Relaxed structures from a DFT study of the asymmetric 40.5° grain boundary (5 -14 3)/(-5 -13 6) (Σ23) in fcc Au

They can include metastable forms and reference structures, such as a clean host or a free molecule. Learned potentials proposed many of the starting structures, and made any amorphous part.

A form of the boundary (Au227), relaxed in r2SCAN:
227
Lattice="11.2954 0 0.0004 -3.7651 11.4202 -0.005 4.7015 -0.1891 31.6146" pbc="T T T"
Au 2.442 0.633 0.078
Au 7.354 1.861 0.19
Au 0.942 3.108 0.355
Au 5.845 4.35 0.457
Au -0.574 5.59 0.633
Au 4.326 6.827 0.731
Au -2.077 8.064 0.902
Au 2.812 9.304 1.012
Au 7.714 10.536 1.159
Au 5.077 0.365 1.29
Au 9.985 1.606 1.403
Au 3.573 2.864 1.564
Au 8.479 4.115 1.68
Au 2.052 5.35 1.859
Au 6.97 6.595 1.945
Au 0.542 7.818 2.133
Au 5.45 9.041 2.243
Au -0.965 10.293 2.388
Au 7.712 0.091 2.492
Au 1.3 1.362 2.66
Au 6.217 2.614 2.745
Au -0.203 3.869 2.938
Au 4.698 5.115 3.025
Au 9.606 6.358 3.249
Au 3.171 7.585 3.324
Au 8.088 8.786 3.518
Au 1.656 10.03 3.611
Au 6.58 11.242 3.718
Au 3.93 1.1 3.85
Au 8.858 2.338 3.917
Au 2.4 3.614 4.147
Au 7.352 4.918 4.233
Au 0.926 6.088 4.488
Au 5.824 7.35 4.568
Au -0.571 8.588 4.751
Au 4.287 9.741 4.859
Au 6.525 0.813 5.015
Au -2.107 11.018 4.961
Au 0.145 2.104 5.212
Au 5.066 3.379 5.262
Au 9.994 4.628 5.562
Au 3.53 5.863 5.563
Au 8.493 7.063 5.921
Au 2.072 8.405 5.982
Au 6.896 9.476 6.134
Au 9.084 0.538 6.2
Au 7.714 3.097 6.343
Au 0.533 10.805 6.327
Au 2.779 1.791 6.36
Au 6.103 5.673 6.794
Au 1.195 4.236 6.945
Au -0.129 6.868 7.046
Au -1.718 9.465 7.309
Au 4.701 8.247 7.434
Au 11.709 0.274 7.505
Au 5.449 1.678 7.54
Au 3.09 10.662 7.575
Au 10.117 2.627 7.699
Au 3.919 3.971 7.803
Au 2.484 6.603 8.041
Au 9.208 5.288 8.298
Au 7.3 7.561 8.479
Au 5.589 10.745 8.684
Au 6.802 3.862 8.772
Au 1.133 9.109 8.768
Au 1.862 2.048 8.927
Au 9.96 7.819 9.405
Au 4.956 5.9 9.525
Au 8.365 1.792 9.844
Au -0.708 10.978 9.806
Au 2.234 4.582 9.926
Au 5.741 0.533 9.974
Au 7.997 9.863 9.998
Au 10.911 3.319 10.144
Au 5.398 8.499 10.371
Au 2.689 7.288 10.688
Au 0.018 5.971 10.926
Au 8.582 4.633 10.953
Au 3.48 2.127 11.191
Au 5.991 3.309 11.245
Au 12.139 0.936 11.294
Au 5.781 11.146 11.422
Au 0.421 8.731 11.536
Au 3.146 9.898 11.472
Au 6.428 6.154 11.929
Au 9 7.334 11.9
Au 3.857 4.915 12.195
Au 1.228 3.634 12.434
Au 7.234 1.111 12.501
Au 9.822 2.358 12.523
Au 9.487 10.092 12.631
Au 0.824 11.329 12.565
Au 6.87 8.895 12.833
Au 4.259 7.667 13.043
Au 1.61 6.387 13.26
Au 10.213 5.092 13.428
Au 7.588 3.864 13.562
Au 4.93 2.587 13.725
Au 2.334 1.36 13.811
Au 11.036 0.147 13.901
Au 4.627 10.358 14.011
Au 1.967 9.124 14.065
Au 10.65 7.883 14.203
Au 7.961 6.611 14.42
Au 5.349 5.364 14.601
Au 2.726 4.108 14.815
Au 11.38 2.851 14.956
Au 6.096 0.383 15.112
Au 8.73 1.615 15.052
Au -0.285 10.588 15.187
Au 8.4 9.353 15.303
Au 5.763 8.121 15.48
Au 3.127 6.885 15.628
Au 11.764 5.609 15.808
Au 9.106 4.332 15.986
Au 6.47 3.096 16.134
Au 3.833 1.864 16.311
Au 12.519 0.63 16.428
Au 6.137 10.834 16.502
Au 3.503 9.603 16.562
Au 0.853 8.366 16.658
Au 9.507 7.11 16.799
Au 6.884 5.854 17.014
Au 4.272 4.606 17.194
Au 1.583 3.334 17.411
Au 10.266 2.093 17.549
Au 7.606 0.859 17.603
Au 1.197 11.071 17.713
Au 9.899 9.858 17.803
Au 7.303 8.631 17.89
Au 4.645 7.354 18.052
Au 2.02 6.126 18.186
Au 10.623 4.83 18.354
Au 7.974 3.55 18.571
Au 5.363 2.322 18.781
Au 11.409 -0.111 19.049
Au 2.746 1.125 18.983
Au 2.411 8.859 19.092
Au 4.999 10.106 19.113
Au 11.005 7.583 19.18
Au 8.376 6.302 19.419
Au 3.234 3.883 19.714
Au 5.805 5.064 19.686
Au 9.087 1.319 20.143
Au 11.812 2.487 20.079
Au 6.452 0.072 20.192
Au 0.094 10.281 20.32
Au 6.242 7.908 20.37
Au 8.753 9.09 20.424
Au 12.215 5.246 20.688
Au 3.651 6.584 20.661
Au 9.544 3.929 20.926
Au 6.835 2.718 21.243
Au 1.322 7.899 21.47
Au 4.236 1.354 21.616
Au 6.492 10.685 21.64
Au 9.999 6.635 21.689
Au 12.941 0.24 21.809
Au 3.868 9.426 21.77
Au 7.277 5.317 22.089
Au 2.273 3.398 22.209
Au 10.371 9.17 22.687
Au 11.1 2.109 22.846
Au 5.431 7.355 22.842
Au 6.644 0.473 22.93
Au 4.933 3.657 23.135
Au 3.025 5.929 23.316
Au 9.749 4.615 23.574
Au 8.314 7.246 23.812
Au 2.116 8.591 23.915
Au 9.143 0.556 24.039
Au 6.784 9.54 24.075
Au 0.524 10.944 24.109
Au 7.532 2.971 24.18
Au 13.951 1.752 24.305
Au 12.362 4.35 24.568
Au 11.038 6.982 24.669
Au 6.13 5.544 24.821
Au 11.7 0.412 25.287
Au 4.519 8.121 25.271
Au 9.454 9.427 25.254
Au 3.149 10.68 25.415
Au 5.337 1.742 25.481
Au 10.161 2.813 25.633
Au 3.74 4.155 25.693
Au 8.703 5.354 26.051
Au 2.239 6.59 26.052
Au 7.167 7.838 26.353
Au 12.089 9.113 26.402
Au 5.708 10.405 26.599
Au 14.34 0.2 26.653
Au 7.946 1.476 26.755
Au 12.804 2.629 26.863
Au 6.409 3.867 27.046
Au 11.307 5.13 27.127
Au 4.881 6.299 27.381
Au 9.833 7.603 27.467
Au 3.375 8.879 27.698
Au 8.303 10.118 27.765
Au 5.653 -0.025 27.896
Au 10.577 1.187 28.004
Au 4.145 2.432 28.097
Au 9.062 3.633 28.29
Au 2.627 4.86 28.365
Au 7.535 6.103 28.589
Au 12.436 7.348 28.677
Au 6.016 8.603 28.869
Au 10.933 9.855 28.954
Au 4.521 11.127 29.122
Au 13.198 0.925 29.226
Au 6.783 2.177 29.371
Au 11.691 3.399 29.482
Au 5.263 4.623 29.669
Au 10.181 5.868 29.756
Au 3.754 7.103 29.934
Au 8.66 8.354 30.05
Au 2.248 9.612 30.211
Au 7.156 10.852 30.324
Au 4.519 0.681 30.456
Au 9.422 1.913 30.602
Au 14.31 3.154 30.713
Au 7.907 4.39 30.883
Au 12.807 5.627 30.982
Au 6.388 6.867 31.157
Au 11.291 8.11 31.26
Au 4.879 9.357 31.424
Au 9.791 10.585 31.536
